Relaxed structures from a DFT study of an O vacancy holding one H in amorphous InGaZnO4

They can include metastable forms and reference structures, such as a clean host or a free molecule. Learned potentials proposed many of the starting structures, and made any amorphous part.

A periodic cell (Ga24HIn24O95Zn24, charge +1), relaxed in r2SCAN:
168
Lattice="12.855 0 0 0 12.855 0 0 0 12.855" pbc="T T T"
O 5.432 7.51 0.2
O 11.26 8.661 0.335
O 8.244 7.441 0.432
O 0.837 7.734 0.381
In 2.846 7.921 0.446
O 2.958 9.992 0.576
Zn 4.733 10.81 0.899
O 0.858 4.012 0.968
O 0.2 11.011 1.022
In 7.928 11.542 0.959
Ga 5.845 0.764 1.142
Zn 11.213 10.473 1.125
Zn 7.994 3.374 1.193
Ga 6.644 8.545 1.292
In 5.098 5.767 1.37
Zn 0.67 0.419 1.478
Ga 10.291 1.022 1.478
In 11.687 4.142 1.477
O 11.14 6.066 1.477
Zn 2.45 3.077 1.639
O 9.901 2.863 1.74
Zn 12.346 7.485 1.725
O 4.345 1.725 1.802
Zn 9.373 6.661 1.857
O 6.617 4.535 1.968
O 7.009 1.903 2.148
O 3.446 6.909 2.14
O 7.957 9.713 2.103
O 6.129 12.044 2.089
O 2.275 12.232 2.078
O 5.26 9.477 2.304
O 11.813 0.549 2.368
O 9.08 12.784 2.391
O 3.741 4.287 2.616
O 6.269 7.058 2.843
In 1.369 10.505 2.751
O 1.564 1.837 2.917
O 10.565 10.53 3.006
In 5.505 3.059 3.104
O 0.277 8.557 3.169
In 3.278 0.654 3.332
O 8.876 5.214 3.251
O 9.928 7.804 3.394
Ga 2.992 5.668 3.5
Ga 9.125 9.429 3.467
Zn 7.911 0.891 3.63
O 11.807 3.79 3.597
Zn 4.615 8.148 3.573
Ga 7.1 5.622 3.718
O 1.213 6.033 3.764
In 6.167 10.8 3.759
Zn 10.886 12.349 3.84
Zn 9.962 3.019 3.88
O 2.707 9.333 3.856
Zn 11.78 9.484 4.161
Ga 1.652 7.858 4.317
In 0.085 1.863 4.396
O 0.013 11.183 4.353
O 4.296 12.009 4.462
O 4.403 1.993 4.616
Ga 0.038 4.898 4.63
O 10.936 1.36 4.729
O 8.315 2.475 4.685
O 6.085 4.4 4.705
In 9.819 6.25 4.807
O 3.513 6.921 4.801
O 8.006 9.873 4.863
O 6.992 12.536 4.93
O 5.331 9.384 5.144
Zn 3.614 10.374 5.255
O 0.973 3.542 5.417
O 7.778 6.687 5.367
O 11.758 6.021 5.514
In 5.264 0.482 5.835
O 10.861 8.98 5.763
O 0.881 0.607 5.922
Zn 4.722 3.601 5.867
O 10.027 11.907 5.917
Ga 0.62 11.684 6.017
O 1.162 8.035 6.088
Zn 8.143 11.495 6.077
In 6.958 8.516 6.188
Zn 12.15 7.737 6.438
O 9.456 4.88 6.501
O 2.207 10.886 6.491
Zn 10.472 0.955 6.565
In 7.785 2.914 6.605
O 3.408 4.71 6.587
Ga 10.712 10.47 6.825
In 3.926 6.719 6.934
O 5.713 2.281 6.974
Ga 1.823 3.877 7.063
Ga 7.888 5.813 7.123
Ga 1.969 9.248 7.225
O 5.98 6.905 7.297
O 8.69 1.194 7.426
O 12.404 10.919 7.394
Zn 11.25 5.147 7.471
O 3.817 8.937 7.485
O 7.113 10.341 7.497
O 11.792 1.827 7.679
O 4.629 12.65 7.68
Zn 0.81 1.155 7.846
O 0.48 4.894 7.779
O 2.402 2.335 7.918
O 7.353 4.319 8.124
O 11.587 7.065 8.144
O 8.375 7.35 8.062
In 5.077 10.682 8.223
O 9.771 10.031 8.322
In 4.349 1.86 8.588
O 2.781 6.703 8.689
O 1.111 8.885 8.797
In 0.717 6.596 8.946
Zn 6.749 7.281 9.14
Ga 8.585 1.09 9.239
Ga 11.447 2.691 9.232
In 10.023 8.024 9.157
Ga 8.201 10.62 9.192
O 0.971 12.548 9.234
O 11.069 4.49 9.331
In 12.652 10.515 9.541
Zn 2.736 12.076 9.697
In 3.155 8.515 9.767
O 3.706 10.5 9.79
O 6.929 1.675 9.855
O 6.438 11.162 9.883
O 9.897 2.068 10.022
O 4.707 3.463 9.95
O 8.896 12.244 9.983
O 5.372 8.193 10.123
O 0.124 2.198 10.184
In 6.783 3.819 10.163
O 4.061 0.649 10.314
O 8.259 9.125 10.392
O 11.301 9.057 10.507
O 6.655 5.917 10.62
O 11.764 12.031 10.795
Ga 0.265 0.431 10.95
H 2.051 4.453 10.86
Ga 11.199 5.471 10.903
O 12.702 6.571 10.863
In 6.067 0.035 10.981
O 9.771 6.666 10.976
Zn 6.317 9.548 11.092
O 0.93 9.71 11.243
Ga 3.527 3.945 11.278
Ga 5.053 6.717 11.397
O 3.232 7.256 11.4
Ga 10.087 12.311 11.448
O 1.931 12.374 11.696
Zn 9.759 2.78 11.824
Ga 12.616 8.284 11.8
Zn 8.177 5.94 11.934
In 0.617 3.188 11.962
O 8.133 3.923 12.044
Ga 3.272 0.752 12.074
O 11.356 4.02 12.099
In 9.527 8.761 12.065
O 4.592 5.038 12.285
O 2.845 2.51 12.36
O 10.051 0.948 12.521
O 0.206 1.244 12.648
Ga 1.524 10.784 12.593
O 7.196 0.388 12.671
O 9.658 10.937 12.675
O 4.653 12.629 12.742
O 6.499 10.104 12.851

A periodic cell (Ga24HIn24O95Zn24, charge +1), relaxed in HSE06:
168
Lattice="12.855 0 0 0 12.855 0 0 0 12.855" pbc="T T T"
O 5.49 7.483 0.198
O 11.252 8.659 0.329
O 8.267 7.43 0.411
O 0.829 7.729 0.37
In 2.822 7.921 0.431
O 2.985 9.977 0.534
Zn 4.743 10.794 0.879
In 7.918 11.536 0.944
O 0.835 3.991 0.969
O 0.207 10.967 1.033
Ga 5.841 0.75 1.148
Zn 11.201 10.481 1.122
Zn 7.985 3.371 1.203
Ga 6.661 8.564 1.251
In 5.114 5.772 1.371
Zn 0.646 0.421 1.49
Ga 10.248 1.001 1.457
In 11.677 4.136 1.484
O 11.151 6.055 1.556
O 9.906 2.849 1.749
Zn 2.425 3.083 1.663
Zn 12.356 7.486 1.723
O 4.334 1.708 1.809
Zn 9.38 6.684 1.866
O 6.594 4.516 1.979
O 8.007 9.684 2.019
O 3.455 6.909 2.101
O 6.12 12.026 2.083
O 2.236 12.218 2.106
O 6.981 1.901 2.16
O 11.762 0.475 2.297
O 5.301 9.468 2.299
O 9.028 12.783 2.359
O 3.729 4.293 2.627
In 1.315 10.516 2.788
O 1.553 1.825 2.944
O 6.236 7.013 2.884
O 10.547 10.535 3.008
In 5.474 3.052 3.095
O 8.857 5.246 3.249
O 0.259 8.567 3.188
In 3.27 0.644 3.317
O 9.915 7.83 3.419
Ga 9.097 9.445 3.444
Ga 2.985 5.698 3.467
Zn 7.893 0.88 3.629
O 11.838 3.773 3.601
Zn 4.622 8.144 3.557
Ga 7.091 5.597 3.738
O 1.214 6.052 3.739
O 2.684 9.337 3.829
In 6.119 10.818 3.765
Zn 10.973 12.333 3.84
Zn 10.027 2.945 3.895
Zn 11.731 9.463 4.157
Ga 1.642 7.869 4.323
O 12.828 11.196 4.383
In 0.151 1.896 4.479
O 4.273 12.012 4.455
O 4.384 1.984 4.61
Ga 0.042 4.921 4.608
O 11.027 1.324 4.734
O 8.389 2.423 4.72
O 6.13 4.326 4.719
In 9.825 6.251 4.79
O 3.494 6.928 4.787
O 7.951 9.875 4.817
O 6.951 12.541 4.941
O 5.305 9.389 5.128
Zn 3.583 10.369 5.237
O 0.989 3.595 5.435
O 7.788 6.674 5.404
O 11.772 6.058 5.468
In 5.222 0.478 5.832
O 10.868 8.999 5.791
Zn 4.711 3.6 5.86
O 9.996 11.905 5.949
O 0.917 0.601 5.956
Ga 0.602 11.689 6.043
O 1.169 8.046 6.094
Zn 8.119 11.477 6.056
In 6.92 8.507 6.155
Zn 12.151 7.742 6.439
O 9.535 4.913 6.496
O 2.18 10.872 6.473
Zn 10.463 0.959 6.563
In 7.729 2.877 6.584
O 3.428 4.729 6.604
Ga 10.707 10.482 6.846
In 3.914 6.742 6.919
O 5.679 2.264 6.98
Ga 1.839 3.92 7.083
Ga 7.989 5.795 7.131
Ga 1.969 9.252 7.239
O 5.944 6.961 7.278
O 8.688 1.221 7.435
O 12.387 10.947 7.427
Zn 11.29 5.167 7.478
O 3.815 8.962 7.479
O 7.095 10.317 7.487
O 11.797 1.833 7.68
O 4.612 12.645 7.671
O 0.502 4.941 7.787
Zn 0.817 1.163 7.875
O 2.399 2.368 7.93
O 7.368 4.307 8.083
O 8.38 7.304 8.116
O 11.6 7.086 8.154
In 5.086 10.694 8.218
O 9.749 10.009 8.316
In 4.323 1.859 8.593
O 2.776 6.734 8.67
O 1.127 8.908 8.817
In 0.722 6.633 8.956
Zn 6.707 7.231 9.104
Ga 8.595 1.098 9.241
Ga 11.453 2.693 9.23
In 10.024 8.023 9.164
Ga 8.206 10.621 9.19
O 11.1 4.492 9.334
O 0.99 12.548 9.255
In 12.654 10.52 9.559
Zn 2.749 12.056 9.733
In 3.195 8.51 9.754
O 3.733 10.486 9.783
O 6.949 1.681 9.872
O 6.45 11.186 9.869
O 9.9 2.087 10.011
O 4.713 3.446 9.961
O 8.912 12.249 9.963
In 6.784 3.809 10.141
O 5.387 8.174 10.132
O 0.119 2.197 10.195
O 4.072 0.65 10.314
O 8.274 9.15 10.409
O 11.298 9.063 10.499
O 6.646 5.883 10.605
O 11.765 12.043 10.788
H 2.051 4.443 10.868
Ga 11.218 5.476 10.896
O 12.708 6.589 10.858
In 6.071 0.045 10.981
Ga 0.274 0.427 10.952
O 9.79 6.666 10.97
Zn 6.336 9.555 11.062
Ga 3.537 3.939 11.291
O 0.905 9.731 11.261
Ga 5.065 6.713 11.406
O 3.254 7.278 11.401
Ga 10.088 12.314 11.437
O 1.945 12.368 11.71
Zn 9.764 2.794 11.813
Ga 12.606 8.299 11.799
Zn 8.186 5.938 11.904
In 0.614 3.181 11.967
O 8.131 3.921 12.044
Ga 3.275 0.757 12.073
O 11.365 4.037 12.105
In 9.529 8.767 12.066
O 4.58 5.049 12.293
O 2.852 2.51 12.363
O 10.038 0.955 12.499
O 0.237 1.241 12.641
Ga 1.533 10.782 12.611
O 7.183 0.375 12.673
O 9.658 10.947 12.664
O 4.657 12.645 12.737
O 6.488 10.11 12.828

A periodic cell (Ga24HIn24O95Zn24, charge -1), relaxed in r2SCAN:
168
Lattice="12.855 0 0 0 12.855 0 0 0 12.855" pbc="T T T"
O 5.453 7.523 0.189
O 0.86 7.792 0.433
O 11.249 8.643 0.367
O 8.261 7.428 0.464
In 2.878 7.907 0.469
O 2.989 9.986 0.583
O 0.922 4.042 0.931
Zn 4.757 10.82 0.886
In 7.937 11.561 0.936
O 0.202 10.995 1.02
Ga 5.86 0.81 1.071
Zn 7.98 3.338 1.093
Zn 11.22 10.463 1.137
Ga 6.675 8.573 1.252
Zn 0.72 0.52 1.435
In 11.767 4.098 1.418
In 5.198 5.804 1.421
Ga 10.311 1.038 1.48
O 11.182 6.028 1.512
Zn 2.481 3.127 1.623
O 9.92 2.873 1.719
Zn 12.369 7.465 1.748
O 4.371 1.75 1.808
Zn 9.416 6.627 1.873
O 6.724 4.554 2.022
O 7.043 1.904 2.123
O 7.984 9.739 2.074
O 6.142 12.084 2.066
O 2.263 12.254 2.071
O 3.52 6.934 2.172
O 11.856 0.553 2.323
O 5.306 9.485 2.296
O 9.11 12.781 2.377
O 3.807 4.3 2.65
In 1.348 10.531 2.757
O 1.583 1.868 2.901
O 6.335 7.056 2.904
O 10.594 10.528 3.026
In 5.561 3.062 3.111
O 0.278 8.565 3.189
In 3.295 0.68 3.308
O 8.988 5.213 3.367
O 9.942 7.839 3.37
Ga 9.127 9.458 3.448
Ga 3.059 5.687 3.522
Zn 7.947 0.893 3.612
O 11.841 3.796 3.569
Zn 4.66 8.162 3.576
O 1.277 6.057 3.73
In 6.179 10.838 3.739
Zn 9.915 3.182 3.814
Ga 7.187 5.613 3.771
O 2.724 9.354 3.817
Zn 10.936 12.351 3.82
Zn 11.779 9.455 4.205
Ga 1.68 7.879 4.304
In 0.071 1.881 4.36
O -0.001 11.185 4.362
O 4.306 12.026 4.434
O 4.426 2.008 4.615
Ga 0.082 4.92 4.573
O 10.93 1.349 4.675
O 8.345 2.478 4.671
O 6.157 4.383 4.739
O 3.558 6.946 4.82
In 9.929 6.38 4.864
O 8.016 9.873 4.854
O 7.002 12.554 4.929
O 5.344 9.418 5.125
Zn 3.619 10.39 5.228
O 1.035 3.555 5.332
O 7.846 6.699 5.42
O 11.89 6.096 5.479
In 5.249 0.478 5.84
O 10.937 8.878 5.828
O 0.845 0.639 5.918
Zn 4.748 3.622 5.865
O 10.042 11.857 5.9
Ga 0.61 11.713 6.02
O 1.249 8.089 6.078
Zn 8.15 11.505 6.084
In 6.942 8.517 6.183
O 2.22 10.935 6.447
Zn 10.491 0.943 6.506
O 9.631 4.975 6.511
In 7.751 2.832 6.582
O 3.432 4.731 6.59
Zn 12.31 7.71 6.591
Ga 10.723 10.423 6.82
O 5.708 2.28 6.972
Ga 1.866 3.825 6.985
In 3.918 6.756 6.962
Ga 8.047 5.798 7.144
Ga 2.01 9.309 7.233
O 5.974 6.951 7.308
O 8.703 1.116 7.373
O 12.39 10.951 7.384
Zn 11.353 5.149 7.484
O 3.849 8.979 7.486
O 7.137 10.328 7.496
O 11.766 1.857 7.636
O 0.509 4.794 7.734
O 4.645 12.642 7.687
O 2.429 2.295 7.848
Zn 0.785 1.17 7.875
O 7.464 4.289 8.07
O 8.422 7.299 8.148
In 5.106 10.681 8.246
O 11.742 7.009 8.259
O 9.782 9.962 8.309
In 4.355 1.898 8.614
O 2.729 6.765 8.686
O 1.176 9.054 8.806
Ga 8.636 1.022 9.194
Ga 11.455 2.692 9.218
In 0.828 6.174 9.232
Zn 6.74 7.248 9.15
In 10.115 7.981 9.173
Ga 8.232 10.581 9.2
O 0.987 12.532 9.226
O 11.158 4.508 9.375
In 12.691 10.543 9.549
Zn 2.75 12.062 9.675
O 6.979 1.608 9.758
In 3.089 8.554 9.813
O 3.76 10.51 9.844
O 4.815 3.484 9.938
O 6.482 11.175 9.888
O 8.997 12.198 9.95
O 9.877 2.096 9.976
O 0.118 2.135 10.112
In 6.914 3.769 10.106
O 5.346 8.161 10.132
O 4.034 0.645 10.302
O 8.253 9.114 10.412
O 11.296 9.105 10.54
H 1.383 4.597 10.605
O 6.648 5.885 10.629
O 11.823 12.028 10.851
In 6.061 0.079 10.958
Ga 0.29 0.467 10.969
Ga 11.176 5.46 10.979
O 12.63 6.621 10.974
O 9.764 6.67 10.998
Zn 6.292 9.538 11.071
O 0.958 9.691 11.269
Ga 5.015 6.662 11.395
O 3.205 7.245 11.412
Ga 10.127 12.284 11.455
O 1.926 12.353 11.702
Zn 9.831 2.761 11.811
In 0.827 3.345 11.801
Ga 4.603 3.313 11.823
Ga 12.614 8.321 11.844
Zn 8.156 5.952 11.935
O 8.227 3.936 12.028
Ga 3.258 0.727 12.079
O 11.387 3.995 12.107
In 9.531 8.759 12.065
O 2.924 2.521 12.351
O 4.576 5.064 12.407
O 10.109 0.936 12.511
O 7.235 0.365 12.638
O 0.343 1.387 12.607
Ga 1.544 10.771 12.615
O 9.682 10.928 12.684
O 4.654 12.606 12.737
O 6.52 10.104 12.83

A periodic cell (Ga24HIn24O95Zn24, charge -1), relaxed in HSE06:
168
Lattice="12.855 0 0 0 12.855 0 0 0 12.855" pbc="T T T"
O 5.568 7.472 0.215
O 8.301 7.407 0.429
O 0.843 7.717 0.413
O 11.26 8.672 0.373
In 2.837 7.875 0.46
O 3.041 9.942 0.537
Zn 4.765 10.811 0.871
In 7.921 11.582 0.911
Ga 5.82 0.814 1.048
Zn 7.901 3.291 1.046
O 0.913 3.973 0.978
O 0.259 10.833 1.017
Ga 6.719 8.653 1.119
Zn 11.224 10.565 1.117
Zn 0.686 0.576 1.448
Ga 10.232 1.013 1.419
In 11.773 4.099 1.413
In 5.256 5.804 1.478
O 11.194 6.015 1.637
O 9.921 2.858 1.691
Zn 2.489 3.094 1.657
Zn 12.362 7.49 1.757
O 4.324 1.713 1.861
Zn 9.421 6.644 1.872
O 8.1 9.704 1.896
O 11.749 0.262 2.045
O 6.09 12.055 2.04
O 6.997 1.873 2.147
O 6.718 4.491 2.104
O 3.534 6.926 2.133
O 2.212 12.251 2.066
O 5.409 9.439 2.293
O 9.03 12.783 2.332
O 3.806 4.287 2.721
In 1.323 10.536 2.783
O 1.527 1.831 2.969
O 10.58 10.533 3.023
In 5.518 3.013 3.126
O 6.211 6.875 3.125
O 0.259 8.572 3.226
In 3.248 0.645 3.321
O 8.981 5.194 3.418
O 9.852 7.851 3.38
Ga 9.092 9.491 3.391
Ga 3.042 5.716 3.486
Zn 7.95 0.885 3.625
O 11.85 3.772 3.582
Zn 4.676 8.149 3.57
Zn 9.883 3.304 3.733
O 1.268 6.073 3.69
In 6.093 10.876 3.749
Zn 11.078 12.326 3.75
O 2.704 9.356 3.801
Ga 7.18 5.503 3.877
Zn 11.753 9.484 4.196
Ga 1.667 7.883 4.322
O 0.01 11.204 4.401
Ga 0.06 4.955 4.529
O 4.245 12.015 4.451
O 11.123 1.195 4.638
In 0.166 1.935 4.558
O 4.378 1.982 4.635
O 8.552 2.363 4.731
O 3.497 6.964 4.811
O 7.925 9.893 4.753
O 6.309 4.152 4.872
In 9.921 6.412 4.858
O 6.925 12.576 4.944
O 5.303 9.429 5.115
Zn 3.568 10.365 5.249
O 1.016 3.656 5.413
O 11.894 6.176 5.384
O 7.864 6.664 5.496
O 10.872 8.944 5.801
In 5.17 0.462 5.874
Zn 4.69 3.58 5.872
O 0.949 0.626 6.023
Zn 8.095 11.488 6.049
O 9.964 11.869 5.991
O 1.231 8.088 6.1
In 6.907 8.505 6.122
Ga 0.6 11.72 6.079
Zn 10.422 1 6.43
In 7.64 2.836 6.494
O 9.738 5.014 6.505
Zn 12.241 7.769 6.5
O 2.182 10.894 6.483
O 3.452 4.763 6.592
In 3.908 6.786 6.929
Ga 10.693 10.451 6.853
O 5.635 2.25 7.013
Ga 1.862 3.949 7.067
Ga 8.188 5.762 7.19
O 8.667 1.202 7.349
O 5.919 7.036 7.277
Ga 1.993 9.284 7.278
O 12.384 10.905 7.417
Zn 11.413 5.181 7.501
O 3.834 9.003 7.483
O 7.114 10.293 7.471
O 11.753 1.921 7.561
O 4.581 12.607 7.691
O 0.552 4.997 7.762
O 2.404 2.4 7.906
Zn 0.776 1.215 7.956
O 7.481 4.271 8.03
O 11.674 7.106 8.194
O 8.418 7.24 8.229
In 5.113 10.684 8.227
O 9.747 9.938 8.312
In 4.305 1.977 8.672
O 2.802 6.768 8.689
O 1.157 8.921 8.843
In 0.781 6.586 9.064
Zn 6.678 7.176 9.097
Ga 8.639 1.059 9.155
Ga 11.451 2.696 9.177
In 10.079 8.005 9.213
Ga 8.235 10.605 9.194
O 1 12.479 9.231
O 11.162 4.509 9.354
In 12.703 10.528 9.581
Zn 2.78 12.052 9.676
O 6.999 1.621 9.767
In 3.222 8.508 9.817
O 3.775 10.479 9.824
O 9.88 2.121 9.94
O 6.489 11.216 9.857
O 9.011 12.227 9.892
O 0.108 2.084 10.046
O 4.848 3.478 10.02
In 6.923 3.758 10.088
O 5.388 8.129 10.163
O 4.028 0.651 10.289
O 8.289 9.166 10.446
O 11.307 9.119 10.54
O 6.667 5.852 10.607
H 1.402 4.564 10.696
O 11.821 12.032 10.848
Ga 11.265 5.471 10.932
O 12.68 6.673 10.896
In 6.056 0.12 10.951
Ga 0.294 0.456 10.956
O 9.835 6.677 10.997
Zn 6.324 9.56 11.009
O 0.965 9.694 11.273
Ga 5.071 6.606 11.449
O 3.284 7.234 11.441
Ga 10.117 12.315 11.414
O 1.937 12.346 11.704
Zn 9.857 2.808 11.77
In 0.893 3.339 11.81
Zn 8.212 5.949 11.876
Ga 12.616 8.337 11.853
Ga 4.734 3.234 11.954
O 8.219 3.934 12.009
Ga 3.253 0.738 12.074
O 11.393 4.044 12.112
In 9.554 8.794 12.093
O 10.045 0.971 12.448
O 2.961 2.513 12.403
O 4.668 5.031 12.478
O 7.211 0.352 12.635
O 0.382 1.404 12.569
Ga 1.592 10.761 12.616
O 9.686 10.971 12.654
O 4.641 12.606 12.718
O 6.492 10.145 12.771

A periodic cell (Ga24HIn24O95Zn24, charge +1), relaxed in r2SCAN:
168
Lattice="12.855 0 0 0 12.855 0 0 0 12.855" pbc="T T T"
O 6.514 10.071 0.015
O 5.39 7.518 0.211
O 11.249 8.639 0.331
O 8.231 7.402 0.441
O 0.842 7.758 0.374
In 2.856 7.906 0.421
O 2.998 9.974 0.531
Zn 4.76 10.785 0.907
O 0.873 4.021 0.967
O 0.214 10.954 0.993
In 7.949 11.504 0.983
Zn 11.221 10.464 1.118
Ga 5.89 0.73 1.18
Zn 8.001 3.375 1.212
Ga 6.645 8.512 1.314
Zn 0.704 0.513 1.44
In 11.727 4.092 1.438
In 5.075 5.728 1.353
Ga 10.285 1.009 1.461
O 11.155 6.024 1.514
Zn 2.445 3.052 1.601
O 9.915 2.849 1.737
Zn 12.355 7.452 1.713
O 4.415 1.637 1.899
Zn 9.39 6.638 1.858
O 6.595 4.515 1.987
O 3.425 6.891 2.12
O 8.009 9.648 2.069
O 6.185 12.012 2.126
O 2.259 12.234 2.068
O 7.048 1.899 2.174
O 11.824 0.485 2.282
O 5.279 9.476 2.342
O 9.097 12.767 2.4
O 3.742 4.258 2.615
In 1.344 10.515 2.745
O 6.242 7.039 2.835
O 1.567 1.832 2.936
O 10.574 10.513 3.007
In 5.507 3.026 3.131
O 8.85 5.199 3.235
O 0.263 8.555 3.159
In 3.267 0.635 3.358
Ga 2.946 5.64 3.445
O 9.928 7.783 3.41
Ga 9.131 9.411 3.474
Zn 7.929 0.872 3.646
O 11.818 3.749 3.593
Zn 4.6 8.129 3.561
Ga 7.077 5.603 3.705
O 1.181 6.029 3.743
O 2.691 9.327 3.848
In 6.146 10.801 3.81
Zn 10.927 12.336 3.798
Zn 9.989 2.978 3.86
Zn 11.78 9.478 4.169
Ga 1.632 7.848 4.293
In 0.115 1.857 4.437
O 0.027 11.174 4.386
O 4.291 12 4.492
Ga 0.019 4.884 4.611
O 10.973 1.304 4.695
O 4.369 1.997 4.662
O 8.371 2.44 4.716
O 6.106 4.37 4.735
In 9.786 6.213 4.798
O 3.491 6.893 4.757
O 7.99 9.889 4.852
O 6.978 12.544 4.962
O 5.303 9.361 5.205
Zn 3.591 10.363 5.247
O 0.997 3.56 5.411
O 7.756 6.687 5.361
O 11.724 5.979 5.515
O 10.836 8.989 5.761
In 5.253 0.497 5.867
Zn 4.711 3.594 5.885
O 0.879 0.595 5.98
O 10.038 11.902 5.959
O 1.132 7.986 6.071
Zn 8.156 11.518 6.088
Ga 0.637 11.673 6.053
In 6.991 8.524 6.202
Zn 12.106 7.712 6.399
Zn 10.439 0.968 6.537
O 9.409 4.869 6.505
O 2.216 10.836 6.525
In 7.779 2.934 6.61
O 3.429 4.723 6.651
In 3.978 6.725 6.838
Ga 10.723 10.462 6.849
O 5.709 2.289 7.003
Ga 1.819 3.884 7.062
Ga 7.849 5.821 7.131
Ga 1.919 9.194 7.215
O 5.989 6.9 7.307
O 8.656 1.187 7.425
O 12.445 10.826 7.417
Zn 11.202 5.138 7.453
O 7.107 10.349 7.51
O 11.743 1.895 7.626
O 3.723 8.765 7.562
O 0.489 4.943 7.749
O 4.601 12.663 7.704
Zn 0.757 1.198 7.902
O 2.385 2.348 7.922
O 8.357 7.381 8.042
O 7.33 4.33 8.144
O 11.524 7.075 8.116
In 5.102 10.715 8.235
O 9.76 10.041 8.336
In 4.337 1.904 8.627
O 2.807 6.511 8.748
O 1.147 8.73 8.814
In 0.592 6.593 8.966
Ga 8.547 1.108 9.24
Ga 11.402 2.705 9.218
H 3.092 5.703 9.205
Zn 6.75 7.302 9.156
In 9.999 8.042 9.173
Ga 8.202 10.638 9.213
O 0.947 12.538 9.242
O 11.084 4.522 9.318
In 12.666 10.542 9.575
O 3.669 10.535 9.709
Zn 2.741 12.152 9.69
In 3.14 8.563 9.805
O 6.889 1.68 9.872
O 4.638 3.55 9.94
O 6.437 11.167 9.91
O 9.837 2.125 10
O 8.901 12.262 9.985
O 0.075 2.179 10.119
O 5.351 8.209 10.129
In 6.725 3.831 10.185
O 4.061 0.674 10.35
O 8.26 9.128 10.401
O 11.326 9.072 10.494
O 6.657 5.943 10.622
Ga 11.168 5.465 10.921
O 12.671 6.576 10.891
O 11.788 12.044 10.854
In 6.064 0.044 11.017
Ga 0.263 0.489 10.978
O 9.754 6.681 10.975
Zn 6.319 9.545 11.108
O 0.978 9.695 11.209
Ga 3.393 3.942 11.324
Ga 5.054 6.707 11.407
O 3.212 7.23 11.355
Ga 10.088 12.311 11.452
O 1.944 12.37 11.699
Zn 9.767 2.794 11.824
In 0.786 3.374 11.812
Ga 12.611 8.3 11.802
Zn 8.173 5.918 11.945
Ga 3.289 0.726 12.14
O 8.118 3.922 12.06
O 11.36 4.019 12.081
In 9.499 8.746 12.096
O 4.583 5.038 12.266
O 10.072 0.959 12.501
O 0.347 1.395 12.609
O 3.07 2.471 12.559
Ga 1.55 10.777 12.582
O 7.225 0.36 12.696
O 9.666 10.927 12.671
O 4.686 12.581 12.765
